Relaxed structures: Cs2MoF6

One point defect at a time was put into Cs2MoF6: Cs vacancy; H interstitial. The perfect cell has 27 atoms. Its lattice was held, and the atoms relaxed.

Cs2MoF6 (P-3m1), spin-polarized, relaxed in PBEsol:
{"group": "P-3m1", "cell": {"a": 6.246, "c": 4.995}, "sites": [["Cs", "2d", "1/3", "2/3", 0.7033], ["F", "6i", 0.1514, 0.3027, 0.2158], ["Mo", "1a", 0, 0, 0]]}

A neutral Cs vacancy in Cs2MoF6 (P-3m1), 27-atom cell, spin-polarized, relaxed in r2SCAN:
{"group": "R3", "cell": {"a": 10.861, "c": 15.058}, "sites": [["Cs", "3a", 0, 0, 0.5665], ["Cs", "3a", 0, 0, 0.8958], ["Cs", "9b", 0.0111, 0.342, 0.7712], ["F", "9b", 0.0006, 0.5218, 0.2604], ["F", "9b", 0.0009, 0.8132, 0.4081], ["F", "9b", 0.0063, 0.5146, 0.5978], ["F", "9b", 0.1437, 0.6709, 0.7371], ["F", "9b", 0.1461, 0.8122, 0.2588], ["F", "9b", 0.1574, 0.6732, 0.4021], ["Mo", "9b", 0.0017, 0.6715, 0.3322]]}

A neutral Cs vacancy in Cs2MoF6 (P-3m1), 27-atom cell, spin-polarized, relaxed in PBEsol:
{"group": "R3", "cell": {"a": 10.818, "c": 14.985}, "sites": [["Cs", "3a", 0, 0, 0.2331], ["Cs", "3a", 0, 0, 0.8956], ["Cs", "9b", 0.002, 0.3203, 0.4381], ["F", "9b", 0.0027, 0.5194, 0.5933], ["F", "9b", 0.0035, 0.5215, 0.9285], ["F", "9b", 0.0056, 0.8149, 0.7409], ["F", "9b", 0.1462, 0.67, 0.0693], ["F", "9b", 0.1533, 0.6675, 0.7374], ["F", "9b", 0.1559, 0.8153, 0.5948], ["Mo", "9b", 0.0047, 0.6705, 0.6654]]}

A neutral H interstitial in Cs2MoF6 (P-3m1), 27-atom cell, spin-polarized, relaxed in r2SCAN:
28
Lattice="6.2705 0 5.0192 -3.1352 5.4304 5.0192 -3.1352 -5.4304 5.0192" pbc="T T T"
F 1.45 -0.771 3.893
F -1.423 -0.709 3.934
F -0.051 1.701 3.875
Mo 0.007 0.101 4.983
F -1.805 -4.379 6.048
F 4.54 1.349 6.028
F 0.026 -1.527 6.067
F 1.419 0.91 6.052
F -1.446 0.953 6.107
F -3.282 4.048 6.193
Cs 3.103 -1.799 6.477
Cs -0.124 3.649 6.525
Cs -2.985 -1.597 6.615
Cs -0.064 -3.652 8.258
Cs -3.13 1.865 8.585
Cs 3.004 1.907 8.839
F 3.044 -3.635 8.863
F 1.482 -0.867 8.934
F -1.386 -0.993 9.016
F -4.959 -0.754 9.024
F 1.573 4.749 8.993
F -0.063 1.583 9.073
Mo 3.021 -5.229 10.013
Mo 0.049 -0.129 10.068
H 0.846 -3.1 10.994
F 0.25 -2.105 11.064
F -1.4 0.615 11.199
F 1.439 0.741 11.19

A neutral H interstitial in Cs2MoF6 (P-3m1), 27-atom cell, spin-polarized, relaxed in PBEsol:
28
Lattice="6.2457 0 4.9952 -3.1228 5.4089 4.9952 -3.1228 -5.4089 4.9952" pbc="T T T"
F 1.398 -0.758 3.846
F -1.452 -0.708 3.914
F -0.07 1.744 3.88
Mo -0.001 0.091 4.959
F -1.801 -4.368 6.009
F 0.039 -1.585 6.024
F 1.424 0.902 6.028
F 4.532 1.34 5.987
F -1.41 0.93 6.1
F -3.281 4.028 6.152
Cs -0.113 3.619 6.449
Cs 3.071 -1.766 6.456
Cs -2.942 -1.598 6.584
Cs -0.093 -3.648 8.217
Cs -3.131 1.872 8.577
F 3.023 -3.63 8.806
Cs 3.014 1.895 8.807
F 1.486 -0.857 8.9
F 1.552 4.736 8.948
F -1.354 -0.98 8.967
F -4.945 -0.759 8.992
F -0.059 1.593 9.056
Mo 2.998 -5.209 9.96
Mo 0.063 -0.121 10.024
H 0.854 -3.066 10.926
F 0.26 -2.076 11.018
F -1.39 0.601 11.145
F 1.45 0.735 11.14
